Relaxed structures from a DFT study of Cl on S's site in free-standing monolayer WS2 (2H) under 4% biaxial tension

They can include metastable forms and reference structures, such as a clean host or a free molecule. Learned potentials proposed many of the starting structures, and made any amorphous part.

A slab (ClS71W36, charge +2, net moment 1 μB), relaxed in r2SCAN+rVV10:
108
Lattice="19.7807 0 0 -9.8903 17.1306 0 0 0 19" pbc="T T F"
S 3.294 1.922 7.938
S 6.592 1.907 7.932
S 9.89 1.906 7.929
S 13.188 1.908 7.931
S 16.486 1.922 7.937
S -1.664 4.746 7.937
S 1.664 4.746 7.938
S 4.95 4.76 7.937
S 8.243 4.76 7.931
S 11.537 4.76 7.931
S 14.83 4.761 7.937
S -3.301 7.61 7.931
S 0 7.599 7.933
S 3.3 7.61 7.931
S 6.596 7.612 7.931
S 9.89 7.613 7.931
S 13.184 7.613 7.931
S -4.948 10.467 7.93
S -1.65 10.464 7.928
S 1.649 10.464 7.928
S 4.948 10.466 7.929
S 8.244 10.466 7.931
S 11.537 10.466 7.931
S -6.598 13.322 7.932
S -3.302 13.324 7.929
S -0.001 13.323 7.927
S 3.301 13.324 7.928
S 6.598 13.322 7.931
S 9.89 13.318 7.937
S -8.26 16.171 7.938
S -4.958 16.185 7.934
S -1.652 16.181 7.929
S 1.651 16.182 7.928
S 4.957 16.185 7.933
S 8.26 16.171 7.937
S 0 1.903 8.012
W 9.89 0.001 9.448
W 13.19 0.003 9.45
W 1.65 8.56 9.45
W -3.299 11.419 9.449
W 0 11.417 9.447
W 3.298 11.419 9.448
W -1.651 14.276 9.447
W 1.65 14.276 9.447
W 4.95 14.275 9.45
W 3.282 0.007 9.457
W 6.591 0.003 9.451
W 16.498 0.008 9.456
W 1.682 2.874 9.473
W 4.953 2.859 9.462
W 8.243 2.858 9.452
W 11.537 2.858 9.451
W 14.828 2.859 9.461
W 18.098 2.874 9.472
W 0 5.693 9.456
W 3.304 5.714 9.461
W 6.599 5.713 9.455
W 9.89 5.711 9.452
W 13.181 5.713 9.455
W 16.476 5.714 9.461
W -1.651 8.56 9.45
W 4.948 8.564 9.451
W 8.243 8.564 9.452
W 11.537 8.564 9.452
W 14.832 8.564 9.452
W 6.596 11.417 9.451
W 9.89 11.413 9.455
W 13.185 11.417 9.452
W -4.95 14.275 9.451
W 8.242 14.266 9.461
W 11.538 14.266 9.462
W 9.89 17.091 9.473
S 3.314 1.906 10.986
S 6.601 1.903 10.976
S 9.89 1.903 10.971
S 13.179 1.903 10.975
S 16.466 1.906 10.985
S -1.66 4.772 10.985
S 1.659 4.771 10.985
S 4.956 4.764 10.982
S 8.245 4.759 10.975
S 11.535 4.759 10.975
S 14.825 4.764 10.981
S -3.301 7.62 10.975
S 0 7.606 10.97
S 3.3 7.62 10.975
S 6.596 7.616 10.975
S 9.89 7.613 10.974
S 13.184 7.615 10.975
S -4.946 10.468 10.971
S -1.648 10.466 10.968
S 1.648 10.466 10.968
S 4.945 10.468 10.97
S 8.241 10.464 10.975
S 11.539 10.464 10.975
S -6.59 13.316 10.976
S -3.298 13.324 10.969
S 0 13.323 10.966
S 3.298 13.324 10.968
S 6.589 13.316 10.975
S 9.89 13.311 10.982
S -8.236 16.162 10.986
S -4.952 16.182 10.971
S -1.65 16.179 10.969
S 1.65 16.179 10.968
S 4.951 16.182 10.97
S 8.235 16.162 10.985
Cl 0 1.903 11.073

A slab (ClS71W36, charge +1), relaxed in r2SCAN+rVV10:
108
Lattice="19.7807 0 0 -9.8903 17.1306 0 0 0 19" pbc="T T F"
S 3.296 1.922 7.94
S 6.594 1.907 7.933
S 9.89 1.905 7.93
S 13.187 1.907 7.932
S 16.486 1.922 7.938
S -1.664 4.748 7.939
S 1.665 4.747 7.939
S 4.951 4.761 7.938
S 8.244 4.76 7.932
S 11.537 4.761 7.931
S 14.83 4.762 7.938
S -3.3 7.611 7.932
S 0 7.601 7.934
S 3.301 7.611 7.932
S 6.597 7.613 7.931
S 9.891 7.613 7.931
S 13.184 7.613 7.931
S -4.947 10.467 7.93
S -1.649 10.465 7.928
S 1.649 10.465 7.928
S 4.948 10.467 7.929
S 8.244 10.466 7.931
S 11.538 10.466 7.932
S -6.597 13.321 7.933
S -3.3 13.324 7.929
S 0 13.323 7.927
S 3.3 13.324 7.928
S 6.598 13.321 7.932
S 9.891 13.317 7.938
S -8.258 16.17 7.94
S -4.956 16.185 7.936
S -1.651 16.181 7.929
S 1.651 16.181 7.928
S 4.956 16.185 7.934
S 8.26 16.17 7.939
S 0.001 1.903 8.012
W 0 11.418 9.449
W -1.65 14.276 9.45
W 1.65 14.276 9.449
W 3.284 0.007 9.459
W 6.593 0.003 9.454
W 9.891 0.001 9.451
W 13.189 0.003 9.452
W 16.497 0.007 9.458
W 1.683 2.875 9.474
W 4.954 2.859 9.465
W 8.244 2.857 9.455
W 11.537 2.857 9.454
W 14.827 2.859 9.463
W 18.098 2.875 9.473
W 0 5.695 9.458
W 3.305 5.715 9.464
W 6.6 5.713 9.458
W 9.891 5.711 9.455
W 13.182 5.713 9.457
W 16.476 5.715 9.464
W -1.65 8.562 9.453
W 1.651 8.562 9.453
W 4.949 8.565 9.454
W 8.243 8.564 9.455
W 11.538 8.564 9.455
W 14.833 8.565 9.454
W -3.297 11.419 9.451
W 3.298 11.419 9.45
W 6.595 11.417 9.454
W 9.891 11.413 9.458
W 13.186 11.417 9.455
W -4.948 14.275 9.454
W 4.949 14.275 9.452
W 8.242 14.266 9.464
W 11.54 14.266 9.464
W 9.891 17.09 9.474
S 3.315 1.906 10.989
S 6.603 1.902 10.98
S 9.891 1.902 10.976
S 13.179 1.902 10.979
S 16.466 1.906 10.988
S -1.659 4.772 10.988
S 1.66 4.772 10.988
S 4.957 4.765 10.985
S 8.246 4.759 10.98
S 11.535 4.759 10.979
S 14.825 4.764 10.985
S -3.3 7.621 10.979
S 0 7.608 10.974
S 3.301 7.621 10.979
S 6.596 7.616 10.98
S 9.891 7.613 10.979
S 13.185 7.616 10.979
S -4.944 10.468 10.976
S -1.647 10.468 10.973
S 1.649 10.468 10.973
S 4.945 10.469 10.975
S 8.241 10.465 10.979
S 11.54 10.464 10.98
S -6.588 13.316 10.98
S -3.297 13.324 10.974
S 0.001 13.323 10.971
S 3.298 13.324 10.972
S 6.589 13.316 10.979
S 9.89 13.31 10.985
S -8.235 16.162 10.989
S -4.949 16.181 10.975
S -1.648 16.178 10.974
S 1.65 16.178 10.973
S 4.95 16.181 10.973
S 8.235 16.162 10.988
Cl 0 1.903 11.073

A slab (ClS71W36, net moment 1 μB), relaxed in r2SCAN+rVV10:
108
Lattice="19.7807 0 0 -9.8903 17.1306 0 0 0 19" pbc="T T F"
S 3.301 1.919 7.945
S 6.596 1.906 7.938
S 9.89 1.903 7.935
S 13.185 1.906 7.938
S 16.481 1.92 7.944
S -1.663 4.754 7.943
S 1.663 4.755 7.944
S 4.953 4.761 7.943
S 8.244 4.76 7.938
S 11.536 4.76 7.938
S 14.828 4.76 7.944
S -3.301 7.613 7.94
S 0 7.606 7.939
S 3.301 7.613 7.939
S 6.596 7.614 7.938
S 9.89 7.613 7.938
S 13.184 7.614 7.938
S -4.948 10.467 7.936
S -1.649 10.467 7.934
S 1.649 10.467 7.934
S 4.947 10.468 7.936
S 8.244 10.465 7.938
S 11.537 10.466 7.938
S -6.596 13.32 7.939
S -3.299 13.324 7.934
S 0 13.324 7.933
S 3.299 13.324 7.934
S 6.595 13.32 7.938
S 9.89 13.315 7.945
S -8.256 16.167 7.943
S -4.954 16.182 7.941
S -1.65 16.18 7.934
S 1.65 16.18 7.934
S 4.954 16.183 7.941
S 8.257 16.167 7.943
S -0.001 1.901 8.02
W 3.285 0.001 9.462
W 6.594 0.002 9.456
W 9.891 0 9.455
W 13.186 0.003 9.456
W 16.497 0.004 9.462
W 1.689 2.879 9.471
W 4.957 2.859 9.466
W 8.246 2.856 9.458
W 11.536 2.856 9.458
W 14.823 2.858 9.466
W 18.091 2.88 9.472
W -0.002 5.703 9.461
W 3.307 5.714 9.467
W 6.599 5.713 9.461
W 9.89 5.711 9.459
W 13.181 5.713 9.461
W 16.474 5.714 9.467
W -1.648 8.565 9.456
W 1.648 8.565 9.456
W 4.949 8.567 9.458
W 8.243 8.564 9.459
W 11.537 8.564 9.459
W 14.831 8.566 9.458
W -3.298 11.42 9.455
W 0 11.42 9.453
W 3.298 11.421 9.454
W 6.595 11.417 9.458
W 9.89 11.412 9.461
W 13.185 11.416 9.458
W -4.946 14.274 9.456
W -1.649 14.275 9.453
W 1.649 14.275 9.453
W 4.947 14.273 9.456
W 8.239 14.264 9.467
W 11.54 14.265 9.467
W 9.891 17.079 9.476
S 3.316 1.905 10.984
S 6.604 1.902 10.98
S 9.89 1.9 10.978
S 13.177 1.901 10.981
S 16.465 1.905 10.986
S -1.66 4.775 10.987
S 1.659 4.775 10.985
S 4.957 4.763 10.985
S 8.246 4.758 10.98
S 11.534 4.759 10.98
S 14.823 4.763 10.985
S -3.301 7.622 10.979
S 0 7.612 10.975
S 3.301 7.622 10.979
S 6.596 7.616 10.98
S 9.89 7.613 10.98
S 13.185 7.616 10.981
S -4.945 10.468 10.977
S -1.648 10.47 10.974
S 1.648 10.47 10.974
S 4.944 10.469 10.977
S 8.241 10.464 10.981
S 11.539 10.465 10.981
S -6.587 13.316 10.98
S -3.296 13.324 10.975
S 0 13.323 10.973
S 3.296 13.324 10.975
S 6.587 13.316 10.981
S 9.889 13.309 10.985
S -8.233 16.159 10.99
S -4.948 16.179 10.975
S -1.648 16.177 10.974
S 1.648 16.178 10.974
S 4.948 16.18 10.974
S 8.234 16.16 10.99
Cl -0.002 1.898 11.067

A slab (ClS71W36, net moment 1 μB), relaxed in r2SCAN+rVV10:
108
Lattice="19.7807 0 0 -9.8903 17.1306 0 0 0 19" pbc="T T F"
S 3.3 1.916 7.945
S 6.594 1.906 7.939
S 9.889 1.904 7.935
S 13.184 1.905 7.938
S 16.481 1.921 7.943
S -1.666 4.75 7.943
S 1.663 4.753 7.945
S 4.95 4.762 7.944
S 8.243 4.759 7.938
S 11.536 4.76 7.938
S 14.827 4.76 7.945
S -3.302 7.612 7.939
S -0.002 7.603 7.941
S 3.299 7.612 7.938
S 6.595 7.613 7.938
S 9.889 7.612 7.937
S 13.183 7.612 7.938
S -4.949 10.466 7.936
S -1.65 10.465 7.934
S 1.647 10.466 7.934
S 4.944 10.467 7.935
S 8.241 10.464 7.938
S 11.536 10.464 7.937
S -6.598 13.319 7.94
S -3.299 13.322 7.934
S -0.001 13.322 7.932
S 3.298 13.323 7.933
S 6.594 13.319 7.937
S 9.887 13.315 7.944
S -8.254 16.167 7.943
S -4.953 16.181 7.939
S -1.65 16.178 7.934
S 1.649 16.179 7.933
S 4.952 16.183 7.941
S 8.254 16.166 7.944
S -0.003 1.902 8.021
W 3.288 0.001 9.461
W 6.592 -0.001 9.456
W 9.89 -0.001 9.454
W 13.185 0.001 9.456
W 16.493 0.008 9.461
W 1.688 2.876 9.471
W 4.953 2.86 9.467
W 8.245 2.856 9.457
W 11.535 2.856 9.457
W 14.823 2.856 9.467
W 18.087 2.88 9.476
W -0.006 5.698 9.462
W 3.305 5.717 9.467
W 6.598 5.712 9.461
W 9.889 5.71 9.459
W 13.179 5.713 9.461
W 16.474 5.715 9.468
W -1.651 8.564 9.457
W 1.649 8.563 9.456
W 4.947 8.567 9.457
W 8.242 8.563 9.459
W 11.536 8.563 9.459
W 14.83 8.564 9.458
W -3.298 11.418 9.455
W -0.002 11.418 9.453
W 3.296 11.419 9.454
W 6.592 11.416 9.457
W 9.889 11.412 9.461
W 13.184 11.414 9.458
W -4.946 14.274 9.456
W -1.65 14.274 9.453
W 1.648 14.275 9.452
W 4.946 14.272 9.456
W 8.237 14.262 9.466
W 11.536 14.264 9.467
W 9.89 17.08 9.472
S 3.315 1.903 10.985
S 6.602 1.901 10.979
S 9.889 1.901 10.977
S 13.176 1.9 10.981
S 16.462 1.904 10.99
S -1.662 4.774 10.99
S 1.658 4.773 10.984
S 4.954 4.765 10.985
S 8.245 4.757 10.98
S 11.534 4.758 10.98
S 14.822 4.763 10.985
S -3.302 7.622 10.98
S -0.002 7.61 10.975
S 3.3 7.622 10.98
S 6.595 7.616 10.98
S 9.888 7.612 10.98
S 13.183 7.615 10.981
S -4.946 10.467 10.977
S -1.649 10.468 10.975
S 1.647 10.468 10.974
S 4.942 10.469 10.977
S 8.239 10.463 10.98
S 11.538 10.464 10.981
S -6.589 13.314 10.978
S -3.296 13.322 10.974
S -0.001 13.322 10.973
S 3.295 13.323 10.974
S 6.586 13.314 10.98
S 9.886 13.309 10.985
S -8.234 16.159 10.987
S -4.948 16.178 10.975
S -1.649 16.176 10.974
S 1.647 16.177 10.974
S 4.946 16.18 10.973
S 8.233 16.16 10.986
Cl -0.006 1.903 11.068

A slab (ClS71W36, charge +1), relaxed in HSE06:
108
Lattice="19.7116 0 0 -9.8558 17.0708 0 0 0 19" pbc="T T F"
S 3.284 1.915 7.949
S 6.571 1.901 7.941
S 9.856 1.899 7.939
S 13.141 1.9 7.941
S 16.429 1.916 7.949
S -1.658 4.731 7.949
S 1.658 4.731 7.949
S 4.933 4.744 7.947
S 8.215 4.744 7.94
S 11.497 4.744 7.941
S 14.779 4.744 7.947
S -3.289 7.585 7.942
S 0 7.575 7.944
S 3.289 7.585 7.941
S 6.573 7.587 7.94
S 9.856 7.587 7.941
S 13.139 7.587 7.941
S -4.93 10.431 7.939
S -1.644 10.429 7.937
S 1.644 10.429 7.937
S 4.93 10.431 7.939
S 8.215 10.43 7.941
S 11.497 10.43 7.941
S -6.574 13.275 7.942
S -3.289 13.278 7.937
S 0 13.277 7.936
S 3.289 13.278 7.937
S 6.574 13.275 7.942
S 9.856 13.272 7.947
S -8.23 16.115 7.949
S -4.939 16.128 7.944
S -1.645 16.125 7.937
S 1.645 16.125 7.937
S 4.939 16.128 7.944
S 8.231 16.115 7.949
S 0 1.897 8.016
W 3.273 0.007 9.463
W 6.569 0.003 9.457
W 9.856 0.001 9.455
W 13.143 0.003 9.457
W 16.439 0.007 9.463
W 4.936 2.848 9.468
W 8.215 2.847 9.458
W 11.497 2.847 9.458
W 14.776 2.848 9.468
W 1.675 2.864 9.479
W 18.037 2.864 9.479
W 0 5.676 9.463
W 3.292 5.695 9.468
W 6.576 5.693 9.461
W 9.856 5.691 9.459
W 13.136 5.693 9.462
W 16.42 5.695 9.468
W -1.644 8.533 9.457
W 1.645 8.533 9.457
W 4.931 8.536 9.458
W 8.214 8.535 9.459
W 11.498 8.535 9.459
W 14.781 8.536 9.458
W -3.286 11.38 9.455
W 0 11.379 9.453
W 3.286 11.38 9.455
W 6.572 11.378 9.458
W 9.856 11.375 9.462
W 13.14 11.378 9.458
W -4.931 14.225 9.457
W -1.644 14.226 9.453
W 1.644 14.226 9.453
W 4.931 14.225 9.457
W 8.212 14.217 9.468
W 11.5 14.217 9.468
W 9.856 17.034 9.479
S 3.305 1.899 10.988
S 6.58 1.896 10.978
S 9.856 1.896 10.974
S 13.132 1.896 10.978
S 16.407 1.898 10.988
S 4.939 4.748 10.984
S 8.217 4.742 10.978
S 11.495 4.742 10.978
S 14.773 4.748 10.984
S -1.654 4.758 10.988
S 1.654 4.757 10.988
S -3.289 7.595 10.979
S 0 7.582 10.973
S 3.289 7.595 10.978
S 6.573 7.589 10.978
S 9.856 7.587 10.977
S 13.139 7.589 10.978
S -4.927 10.432 10.975
S -1.642 10.432 10.972
S 1.642 10.432 10.972
S 4.927 10.433 10.974
S 8.212 10.429 10.978
S 11.5 10.429 10.978
S -6.565 13.27 10.979
S -3.285 13.278 10.972
S 0 13.277 10.97
S 3.285 13.278 10.972
S 6.565 13.27 10.978
S 9.856 13.265 10.984
S -8.205 16.105 10.988
S -4.932 16.125 10.974
S -1.643 16.122 10.972
S 1.643 16.122 10.972
S 4.932 16.125 10.973
S 8.205 16.105 10.988
Cl 0.001 1.897 11.064

A slab (ClS71W36, net moment 1 μB), relaxed in HSE06:
108
Lattice="19.7116 0 0 -9.8558 17.0708 0 0 0 19" pbc="T T F"
S 6.574 1.899 7.947
S 9.856 1.897 7.945
S 13.138 1.899 7.947
S 8.216 4.744 7.948
S 11.496 4.744 7.948
S -3.29 7.587 7.95
S 0 7.58 7.949
S 3.29 7.587 7.95
S 6.573 7.588 7.947
S 9.856 7.586 7.947
S 13.138 7.588 7.947
S -4.93 10.431 7.945
S -1.643 10.432 7.944
S 1.643 10.432 7.944
S 4.93 10.431 7.945
S 8.215 10.43 7.947
S 11.497 10.43 7.947
S -6.572 13.274 7.949
S -3.287 13.278 7.943
S 0 13.277 7.942
S 3.288 13.278 7.943
S 6.572 13.274 7.948
S -1.644 16.123 7.944
S 1.644 16.124 7.944
S 0 1.894 8.026
S 3.289 1.913 7.956
S 16.423 1.914 7.956
S -1.657 4.738 7.955
S 1.657 4.738 7.955
S 4.935 4.744 7.953
S 14.776 4.744 7.953
S 9.856 13.27 7.955
S -8.228 16.112 7.954
S -4.936 16.126 7.951
S 4.936 16.126 7.951
S 8.228 16.111 7.954
W 3.274 0.002 9.467
W 6.572 0.002 9.461
W 9.856 0 9.459
W 13.14 0.002 9.461
W 16.438 0.002 9.467
W 4.942 2.848 9.471
W 8.217 2.845 9.462
W 11.495 2.845 9.462
W 14.77 2.848 9.471
W 1.681 2.868 9.478
W 18.03 2.868 9.478
W -0.001 5.684 9.466
W 3.295 5.695 9.471
W 6.576 5.694 9.466
W 9.856 5.691 9.464
W 13.136 5.694 9.466
W 16.417 5.695 9.471
W -1.642 8.536 9.461
W 1.643 8.536 9.461
W 4.932 8.538 9.462
W 8.215 8.535 9.464
W 11.497 8.535 9.464
W 14.779 8.537 9.462
W -3.286 11.381 9.459
W 0 11.381 9.458
W 3.286 11.381 9.459
W 6.572 11.378 9.463
W 9.856 11.373 9.466
W 13.14 11.377 9.463
W -4.928 14.224 9.461
W -1.643 14.225 9.458
W 1.644 14.226 9.458
W 4.929 14.223 9.461
W 8.21 14.216 9.472
W 11.501 14.216 9.472
W 9.856 17.022 9.483
S 3.307 1.898 10.985
S 6.581 1.895 10.981
S 9.856 1.894 10.977
S 13.13 1.894 10.981
S 16.405 1.898 10.985
S 4.94 4.746 10.985
S 8.218 4.742 10.979
S 11.494 4.742 10.979
S 14.771 4.746 10.985
S -1.654 4.761 10.986
S 1.654 4.761 10.986
S -3.29 7.596 10.978
S 0 7.586 10.975
S 3.29 7.596 10.978
S 6.573 7.59 10.98
S 9.856 7.586 10.98
S 13.139 7.59 10.98
S -4.927 10.433 10.977
S -1.642 10.434 10.974
S 1.642 10.434 10.974
S 4.927 10.433 10.977
S 8.213 10.428 10.98
S 11.499 10.428 10.981
S -6.563 13.269 10.981
S -3.284 13.277 10.975
S 0 13.277 10.973
S 3.285 13.277 10.975
S 6.563 13.269 10.981
S 9.856 13.264 10.985
S -8.203 16.102 10.991
S -4.93 16.122 10.975
S -1.642 16.121 10.974
S 1.642 16.121 10.974
S 4.93 16.122 10.974
S 8.204 16.102 10.991
Cl -0.001 1.892 11.058

A slab (ClS71W36, charge -1, net moment 2 μB), relaxed in r2SCAN+rVV10:
108
Lattice="19.7807 0 0 -9.8903 17.1306 0 0 0 19" pbc="T T F"
S 3.305 1.917 7.947
S 6.598 1.906 7.943
S 9.891 1.904 7.941
S 13.184 1.906 7.945
S 16.476 1.917 7.949
S -1.663 4.759 7.949
S 1.664 4.759 7.948
S 4.953 4.763 7.949
S 8.245 4.761 7.943
S 11.537 4.761 7.943
S 14.829 4.763 7.95
S -3.3 7.615 7.945
S 0.001 7.608 7.946
S 3.301 7.615 7.944
S 6.597 7.615 7.943
S 9.891 7.614 7.942
S 13.185 7.614 7.943
S -4.945 10.468 7.941
S -1.648 10.468 7.94
S 1.649 10.468 7.94
S 4.946 10.468 7.941
S 8.243 10.466 7.943
S 11.539 10.466 7.943
S -6.593 13.319 7.943
S -3.296 13.323 7.939
S 0.001 13.324 7.937
S 3.298 13.324 7.94
S 6.594 13.32 7.944
S 9.891 13.315 7.949
S -8.249 16.165 7.947
S -4.949 16.182 7.944
S -1.647 16.179 7.939
S 1.649 16.179 7.94
S 4.95 16.182 7.946
S 8.25 16.165 7.948
S 0 1.904 8.029
W 3.292 0.003 9.463
W 6.597 -0.001 9.458
W 9.891 0 9.458
W 13.185 -0.001 9.46
W 16.49 0.003 9.464
W 1.7 2.884 9.472
W 4.958 2.859 9.468
W 8.247 2.857 9.46
W 11.535 2.857 9.461
W 14.824 2.86 9.47
W 18.082 2.884 9.472
W 0.001 5.704 9.464
W 3.307 5.718 9.469
W 6.6 5.714 9.463
W 9.891 5.712 9.462
W 13.182 5.714 9.464
W 16.475 5.718 9.47
W -4.948 8.568 9.461
W -1.648 8.568 9.459
W 1.65 8.568 9.459
W 4.949 8.568 9.461
W 8.244 8.564 9.462
W 11.538 8.564 9.462
W -6.593 11.416 9.46
W -3.296 11.42 9.457
W 0.001 11.421 9.456
W 3.297 11.421 9.458
W 6.594 11.416 9.46
W 9.891 11.413 9.463
W -4.943 14.274 9.458
W -1.647 14.275 9.456
W 1.648 14.275 9.456
W 4.944 14.274 9.459
W 8.241 14.263 9.469
W 11.541 14.263 9.468
W 9.891 17.072 9.471
S 3.32 1.904 10.985
S 6.605 1.901 10.979
S 9.891 1.902 10.978
S 13.177 1.901 10.98
S 16.463 1.904 10.987
S -1.659 4.777 10.986
S 1.661 4.777 10.986
S 4.957 4.765 10.984
S 8.246 4.759 10.98
S 11.535 4.759 10.981
S 14.824 4.765 10.985
S -3.3 7.624 10.98
S 0.001 7.614 10.975
S 3.301 7.624 10.98
S 6.597 7.617 10.98
S 9.891 7.614 10.981
S 13.185 7.617 10.981
S -4.943 10.47 10.978
S -1.647 10.471 10.975
S 1.648 10.471 10.975
S 4.944 10.47 10.978
S 8.241 10.465 10.98
S 11.541 10.465 10.98
S -6.586 13.316 10.979
S -3.294 13.324 10.975
S 0 13.324 10.974
S 3.295 13.323 10.975
S 6.587 13.315 10.98
S 9.891 13.31 10.984
S -8.231 16.16 10.985
S -4.944 16.179 10.974
S -1.647 16.177 10.975
S 1.647 16.177 10.975
S 4.946 16.179 10.976
S 8.232 16.159 10.986
Cl 0.001 1.903 11.063

A slab (ClS71W36, charge -1), relaxed in r2SCAN+rVV10:
108
Lattice="19.7807 0 0 -9.8903 17.1306 0 0 0 19" pbc="T T F"
S 3.302 1.917 7.947
S 6.597 1.905 7.943
S 9.891 1.904 7.941
S 13.184 1.906 7.945
S 16.477 1.917 7.949
S -1.665 4.755 7.949
S 1.664 4.755 7.948
S 4.952 4.762 7.948
S 8.244 4.76 7.943
S 11.537 4.76 7.944
S -3.301 7.613 7.945
S -0.001 7.605 7.946
S 3.3 7.614 7.944
S 6.596 7.614 7.943
S 9.89 7.613 7.943
S 13.184 7.613 7.944
S -4.946 10.467 7.941
S -1.649 10.466 7.94
S 1.648 10.467 7.94
S 4.946 10.467 7.941
S 8.242 10.465 7.943
S 11.537 10.464 7.943
S -6.595 13.318 7.943
S -3.298 13.322 7.939
S 0 13.323 7.938
S 3.297 13.323 7.94
S 6.594 13.319 7.944
S 9.89 13.314 7.948
S -8.252 16.165 7.947
S -4.951 16.181 7.944
S -1.649 16.178 7.939
S 1.649 16.179 7.94
S 4.951 16.182 7.946
S 8.251 16.165 7.948
S -0.001 1.903 8.026
S 14.828 4.762 7.951
W 3.289 0.003 9.462
W 6.595 -0.001 9.458
W 9.89 -0.001 9.458
W 13.185 -0.001 9.46
W 16.491 0.003 9.464
W 1.695 2.881 9.472
W 4.956 2.859 9.468
W 8.246 2.856 9.46
W 11.535 2.856 9.461
W 14.824 2.859 9.471
W 18.085 2.881 9.474
W 0 5.701 9.464
W 3.306 5.716 9.469
W 6.599 5.713 9.463
W 9.89 5.711 9.462
W 13.181 5.713 9.465
W 16.474 5.716 9.471
W -1.65 8.565 9.46
W 1.649 8.565 9.459
W 4.948 8.566 9.461
W 8.243 8.564 9.462
W 11.537 8.564 9.462
W 14.831 8.566 9.461
W -3.297 11.419 9.458
W 0 11.42 9.457
W 3.296 11.419 9.458
W 6.593 11.415 9.46
W 9.89 11.412 9.463
W 13.187 11.415 9.46
W -4.945 14.273 9.458
W -1.648 14.274 9.456
W 1.648 14.274 9.457
W 4.944 14.273 9.459
W 8.24 14.263 9.468
W 11.54 14.263 9.468
W 9.89 17.076 9.472
S 3.318 1.903 10.984
S 6.603 1.9 10.978
S 9.89 1.901 10.978
S 13.176 1.901 10.981
S 16.463 1.903 10.987
S -1.66 4.774 10.987
S 1.66 4.774 10.986
S 4.957 4.764 10.984
S 8.245 4.758 10.98
S 11.534 4.758 10.981
S 14.824 4.764 10.986
S -3.301 7.623 10.981
S 0 7.611 10.975
S 3.3 7.622 10.98
S 6.596 7.615 10.98
S 9.89 7.613 10.981
S 13.184 7.616 10.981
S -4.944 10.469 10.978
S -1.648 10.469 10.975
S 1.647 10.469 10.975
S 4.944 10.468 10.978
S 8.24 10.464 10.98
S 11.54 10.464 10.98
S -6.587 13.315 10.978
S -3.296 13.323 10.974
S -0.001 13.323 10.974
S 3.295 13.323 10.975
S 6.587 13.315 10.98
S 9.89 13.31 10.984
S -8.233 16.159 10.984
S -4.947 16.179 10.973
S -1.648 16.177 10.974
S 1.647 16.176 10.975
S 4.946 16.178 10.975
S 8.233 16.159 10.985
Cl 0 1.902 11.062

A slab (ClS71W36, charge -1, net moment 2 μB), relaxed in r2SCAN+rVV10:
108
Lattice="19.7807 0 0 -9.8903 17.1306 0 0 0 19" pbc="T T F"
S 3.303 1.916 7.946
S 6.596 1.905 7.944
S 9.889 1.903 7.942
S 13.182 1.905 7.946
S 16.473 1.915 7.949
S -1.666 4.758 7.948
S 1.662 4.758 7.947
S 4.951 4.762 7.949
S 8.243 4.76 7.944
S 11.535 4.759 7.945
S -3.303 7.614 7.945
S -0.002 7.607 7.945
S 3.299 7.615 7.944
S 6.595 7.614 7.944
S 9.888 7.613 7.944
S 13.182 7.613 7.945
S -4.948 10.467 7.941
S -1.65 10.468 7.94
S 1.647 10.468 7.94
S 4.945 10.468 7.942
S 8.241 10.465 7.945
S 11.536 10.465 7.945
S -6.596 13.318 7.945
S -3.299 13.323 7.94
S -0.001 13.323 7.938
S 3.295 13.323 7.941
S 6.592 13.319 7.946
S -8.251 16.164 7.947
S -4.951 16.181 7.945
S -1.649 16.178 7.94
S 1.647 16.178 7.941
S 4.947 16.18 7.947
S 8.247 16.164 7.949
S -0.002 1.902 8.029
S 14.826 4.761 7.951
S 9.888 13.314 7.951
W 3.29 0.003 9.463
W 9.889 -0.001 9.459
W 13.183 -0.002 9.461
W 16.487 0.002 9.465
W 1.698 2.884 9.47
W 4.955 2.859 9.468
W 8.244 2.856 9.461
W 11.533 2.856 9.463
W 14.822 2.858 9.471
W 18.08 2.884 9.472
W -0.001 5.703 9.464
W 3.305 5.717 9.468
W 6.598 5.713 9.464
W 9.889 5.711 9.463
W 13.18 5.713 9.466
W 16.473 5.717 9.47
W -1.651 8.567 9.459
W 1.647 8.567 9.459
W 4.947 8.567 9.462
W 8.242 8.563 9.464
W 11.535 8.563 9.464
W 14.83 8.567 9.462
W -3.299 11.42 9.458
W -0.002 11.42 9.457
W 3.295 11.419 9.459
W 6.591 11.415 9.463
W 9.889 11.413 9.466
W 13.186 11.415 9.462
W -4.945 14.273 9.459
W -1.649 14.274 9.457
W 1.646 14.274 9.458
W 4.941 14.273 9.462
W 8.238 14.263 9.471
W 11.539 14.263 9.47
W -3.296 17.129 9.459
W 9.889 17.07 9.471
S 3.317 1.904 10.985
S 6.602 1.9 10.98
S 9.888 1.901 10.98
S 13.175 1.9 10.982
S 16.461 1.903 10.987
S -1.661 4.776 10.986
S 1.659 4.776 10.985
S 4.955 4.764 10.984
S 8.244 4.758 10.982
S 11.533 4.758 10.983
S 14.823 4.764 10.986
S -3.302 7.623 10.98
S -0.002 7.613 10.975
S 3.298 7.623 10.98
S 6.594 7.615 10.982
S 9.888 7.612 10.983
S 13.183 7.616 10.982
S -4.945 10.469 10.979
S -1.65 10.47 10.976
S 1.645 10.469 10.976
S 4.942 10.468 10.98
S 8.239 10.464 10.983
S 11.539 10.464 10.982
S -6.588 13.315 10.981
S -3.296 13.323 10.976
S -0.002 13.323 10.976
S 3.292 13.322 10.977
S 6.585 13.315 10.982
S 9.889 13.31 10.986
S -8.233 16.159 10.985
S -4.947 16.178 10.975
S -1.649 16.176 10.976
S 1.645 16.176 10.977
S 4.943 16.178 10.977
S 8.23 16.16 10.987
Cl -0.003 1.902 11.062
